Relaxed surfaces of PNi8 (Cmmm)

Miller indices refer to the conventional cell with roughly a = 3.5 Å, b = 15.3 Å, c = 3.5 Å. A slab's termination, or an adsorbate's site, needn't be the most stable one. Unless it was free, the lattice is the bulk crystal's, which may come from another functional.

A (010) slab (32 Ni and 4 P atoms, net moment 10.1 μB), relaxed in LDA:
36
Lattice="4.9201 0 0 0.0122 4.9201 0 0 0 29.4635" pbc="T T F"
P 0 0 7.199
Ni 1.265 1.262 8.346
Ni 3.657 1.266 8.342
Ni 1.275 3.654 8.342
Ni 3.667 3.658 8.346
Ni 0 0 10.017
Ni 2.46 0 10.016
Ni 0.006 2.46 10.016
Ni 2.466 2.46 10.058
Ni 1.229 1.226 11.688
Ni 3.699 1.224 11.685
Ni 1.234 3.696 11.685
Ni 3.703 3.694 11.688
Ni 0 0 13.427
Ni 2.46 0 13.426
Ni 0.006 2.46 13.426
Ni 2.466 2.46 13.412
P 3.689 1.234 14.732
P 1.244 3.686 14.732
Ni 0 0 16.036
Ni 2.46 0 16.037
Ni 0.006 2.46 16.037
Ni 2.466 2.46 16.051
Ni 1.229 1.226 17.776
Ni 3.699 1.224 17.778
Ni 1.234 3.696 17.778
Ni 3.703 3.694 17.776
Ni 0 0 19.446
Ni 2.46 0 19.447
Ni 0.006 2.46 19.447
Ni 2.466 2.46 19.405
Ni 1.265 1.262 21.117
Ni 3.657 1.266 21.121
Ni 1.275 3.654 21.121
Ni 3.667 3.658 21.117
P 0 0 22.264

A (010) slab (16 Ni and 2 P atoms, net moment 5.6 μB), relaxed in LDA with the first 7 atoms held:
18
Lattice="3.4747 0 0 0 3.4834 0 0 0 28.1569" pbc="T T F"
Ni 1.737 0 11.687
Ni 0 1.742 11.686
Ni 0 0 13.425
Ni 1.737 1.742 13.423
P 1.737 0 14.732
Ni 0 0 16.038
Ni 1.737 1.742 16.041
P 0 0 7.051
Ni 1.737 0 8.3
Ni 0 1.742 8.3
Ni 0 0 10.041
Ni 1.737 1.742 10.017
Ni 1.737 0 17.779
Ni 0 1.742 17.773
Ni 0 0 19.453
Ni 1.737 1.742 19.452
Ni 1.737 0 21.064
Ni 0 1.742 21.061

A (151) slab (48 Ni and 6 P atoms, net moment 15 μB), relaxed in LDA:
54
Lattice="4.9201 0 0 1.2148 9.8873 0 0 0 23.9118" pbc="T T F"
P 2.437 7.684 7.03
Ni 1.201 9.505 7.074
Ni 3.659 9.508 7.072
Ni 1.212 1.681 7.16
Ni 3.676 1.686 7.166
Ni 2.439 3.727 7.242
Ni 4.904 3.739 7.224
Ni 1.246 5.856 7.307
Ni 3.634 5.859 7.307
Ni 1.211 7.912 8.868
Ni 3.66 7.913 8.871
P 4.899 6.134 9.017
Ni 1.216 0.15 9.084
Ni 3.676 0.141 9.05
Ni 2.448 2.209 9.124
Ni 4.903 2.211 9.124
Ni 1.202 4.335 9.236
Ni 3.682 4.336 9.235
Ni 1.21 6.384 10.803
Ni 3.672 6.384 10.807
P 2.444 4.594 10.986
Ni 2.436 8.498 10.95
Ni 4.897 8.506 10.953
Ni 2.45 0.674 11.056
Ni 4.908 0.675 11.056
Ni 1.218 2.796 11.159
Ni 3.675 2.797 11.16
Ni 1.212 4.855 12.752
Ni 3.675 4.854 12.752
P 4.906 3.057 12.926
Ni 2.442 6.976 12.856
Ni 4.9 6.977 12.856
Ni 1.208 9.04 12.962
Ni 3.668 9.033 12.959
Ni 1.22 1.267 13.108
Ni 3.678 1.267 13.105
Ni 1.227 3.316 14.675
Ni 3.667 3.315 14.677
Ni 2.447 5.44 14.788
Ni 4.902 5.442 14.788
Ni 1.213 7.501 14.828
P 2.451 1.517 14.895
Ni 3.673 7.51 14.862
Ni 2.434 9.627 15.044
Ni 4.905 9.625 15.04
Ni 1.184 1.795 16.605
Ni 3.716 1.792 16.605
Ni 2.446 3.912 16.688
Ni 4.911 3.924 16.67
Ni 3.673 5.965 16.746
Ni 1.218 5.97 16.752
Ni 2.444 8.034 16.838
Ni 4.905 8.03 16.839
P 6.127 9.854 16.882

A (110) slab (32 Ni and 4 P atoms, net moment 9.8 μB), relaxed in LDA:
36
Lattice="3.4834 0 0 0 7.9343 0 0 0 26.9694" pbc="T T F"
Ni 0 1.837 7.112
Ni 1.742 3.373 7.54
Ni 0 4.937 7.843
Ni 1.742 6.651 8.169
P 0 7.905 8.218
Ni 1.742 1.223 8.632
Ni 0 2.975 9.139
Ni 1.742 4.623 9.488
Ni 0 6.313 9.807
Ni 0 0.859 10.317
Ni 1.742 2.568 10.764
Ni 0 4.207 11.154
Ni 1.742 5.912 11.522
P 0 7.188 11.781
Ni 1.742 0.518 12.065
Ni 0 2.201 12.447
Ni 1.742 3.822 12.825
Ni 0 5.525 13.206
Ni 0 0.127 13.764
Ni 1.742 1.83 14.145
Ni 0 3.45 14.522
Ni 1.742 5.134 14.904
P 0 6.398 15.188
Ni 1.742 7.674 15.448
Ni 0 1.445 15.815
Ni 1.742 3.084 16.205
Ni 0 4.792 16.652
Ni 0 7.273 17.163
Ni 1.742 1.028 17.481
Ni 0 2.676 17.83
Ni 1.742 4.429 18.337
P 0 5.68 18.752
Ni 1.742 6.935 18.8
Ni 0 0.715 19.126
Ni 1.742 2.279 19.43
Ni 0 3.815 19.858

A (001) slab (24 Ni and 3 P atoms, net moment 7.7 μB), relaxed in LDA with the first 9 atoms held:
27
Lattice="3.4747 0 0 -1.7374 7.7417 0 0 0 22.6884" pbc="T T F"
Ni 0 1.309 10.473
Ni 1.737 3.046 10.473
Ni 0 4.696 10.473
Ni 1.737 6.433 10.473
P 0 0 12.215
Ni 1.737 1.307 12.215
Ni 0 3.045 12.215
Ni 1.737 4.697 12.215
Ni 0 6.435 12.215
Ni 0 1.392 7.029
Ni 1.737 6.35 7.029
Ni 1.737 3.061 7.108
Ni 0 4.681 7.108
P 0 0 8.658
Ni 1.737 1.288 8.724
Ni 0 6.454 8.724
Ni 0 3.03 8.768
Ni 1.737 4.712 8.768
Ni 0 1.284 13.965
Ni 1.737 3.025 13.959
Ni 0 4.717 13.959
Ni 1.737 6.458 13.965
Ni 0 3.045 15.597
Ni 1.737 4.697 15.597
Ni 1.737 1.267 15.654
Ni 0 6.475 15.654
P 0 0 15.782
